Relaxed structures: P-3m1 TiSe2(0001) on P63/mmc Zr2N2S(0001)

1 cell of TiSe2(0001) on 1 of Zr2N2S(0001), with [1-210] along [11-20]; the film is strained by +1.8% and +1.8% in the plane and −0.8% along its normal. The learned potential PET-MAD placed the film on the substrate, for up to three pairs of terminations. DFT then relaxed up to 6 Å on each side of the interface, with the rest of the substrate held and the rest of the film rigid, and the same atoms of each slab alone.

The interface (8 N, 4 S, 4 Se, 2 Ti and 8 Zr atoms), relaxed in r2SCAN+rVV10:
26
Lattice="3.6117 0 0 -1.8059 3.1279 0 0 0 50.4" pbc="T T F"
N 1.808 1.052 7.48
Zr 0.002 2.092 8.019
S 0 0.002 9.892
Zr -0.003 2.085 11.788
N 1.806 1.043 12.224
N 0 2.085 13.965
Zr 1.806 1.043 14.41
S 0 0 16.305
Zr 1.806 1.043 18.2
N 0 2.085 18.644
N 1.806 1.043 20.386
Zr 0 2.085 20.831
S 0 0 22.726
Zr 0 2.085 24.621
N 1.806 1.043 25.066
N 0 2.085 26.8
Zr 1.806 1.043 27.249
S 0.001 0.001 29.126
Zr 1.81 1.042 31.021
N 0.004 2.085 31.47
Se 1.812 1.042 34.01
Ti 0.004 0.002 35.517
Se -0.001 2.089 36.993
Se 1.806 1.043 39.978
Ti -1.796 3.116 41.474
Se 0.003 2.085 42.967

The strained slab of P-3m1 TiSe2(0001) alone (4 Se and 2 Ti atoms), relaxed in r2SCAN+rVV10:
6
Lattice="3.6117 0 0 -1.8059 3.1279 0 0 0 22.4" pbc="T T F"
Se 1.81 1.035 6.619
Ti 1.813 3.114 8.114
Se 0.003 2.081 9.607
Se 1.81 1.038 12.668
Ti -1.793 3.112 14.164
Se 0.007 2.081 15.657
